Relaxed point defects in Sc2Ti2N3 (C2/m)

Each is one defect in a periodic cell, named by the atoms that it adds and removes. Nearby atoms may have rearranged, and its site needn't be the most stable one. Unless it was free, the lattice is the bulk crystal's, which may come from another functional.

One interstitial Be atom (BeN30Sc20Ti20), relaxed in r2SCAN with the lattice free:
71
Lattice="-3.9029 -7.821 -5.1544 3.9029 -7.8211 5.1544 -10.5189 0 -0.0417" pbc="T T T"
Sc -10.606 -7.825 -4.453
N -12.113 -9.399 -3.87
N -6.895 -7.836 -3.895
N -12.123 -6.259 -3.864
Ti -8.116 -9.373 -3.37
Ti -8.128 -6.259 -3.393
Ti -2.92 -7.773 -3.338
Be -4.568 -6.259 -2.6
Ti -11.518 -12.498 -1.897
Ti -11.539 -9.373 -1.871
Ti -6.216 -7.773 -1.861
Ti -6.216 -4.745 -1.861
Ti -11.539 -3.145 -1.871
Ti -6.269 -10.933 -1.832
Ti -11.527 -6.259 -1.848
N -2.286 -10.944 -1.36
N -7.542 -9.399 -1.371
N -7.532 -6.259 -1.377
N -7.542 -3.119 -1.371
N -7.533 -12.512 -1.349
N -2.241 -7.836 -1.305
N -2.241 -4.682 -1.304
Sc -9.071 -14.08 -0.771
Sc -3.83 -12.502 -0.779
Sc -9.062 -10.957 -0.754
Sc -9.049 -7.825 -0.788
Sc -9.049 -4.693 -0.788
Sc -9.062 -1.561 -0.754
Sc -3.802 -9.376 -0.735
Sc -3.802 -3.142 -0.735
Sc -3.725 -6.259 -0.572
N -10.514 -12.503 -0.117
N -10.505 -9.394 -0.058
N -10.496 -6.259 -0.067
N -10.505 -3.123 -0.058
N -5.256 -14.08 -0.019
N -5.248 -10.944 -0.028
N -5.238 -7.835 0.03
N -5.238 -4.682 0.03
N -5.248 -1.573 -0.028
Sc -1.508 -14.08 0.527
Sc -6.703 -12.514 0.701
Sc -1.431 -10.963 0.69
Sc -6.69 -9.382 0.667
Sc -1.404 -7.837 0.734
Sc -6.681 -6.259 0.684
Sc -1.404 -4.681 0.734
Sc -6.69 -3.136 0.667
Sc -1.431 -1.555 0.69
N -2.992 -12.503 1.26
N -8.21 -10.94 1.285
N -2.948 -9.395 1.315
N -8.22 -7.827 1.262
N -8.22 -4.691 1.262
N -2.948 -3.123 1.315
N -2.922 -6.259 1.379
Ti 0.983 -12.566 1.816
Ti -4.213 -10.966 1.784
Ti 1.035 -9.406 1.787
Ti -4.234 -7.841 1.811
Ti 1.046 -6.259 1.759
Ti -4.234 -4.677 1.811
Ti 1.035 -3.112 1.787
Ti -2.366 -9.406 3.323
Ti -7.615 -7.841 3.258
Ti -2.376 -6.259 3.35
N 1.592 -6.259 3.731
N 1.617 -9.395 3.794
N -3.63 -7.827 3.806
Sc 0.073 -7.837 4.375
N -6.611 -7.836 5.038
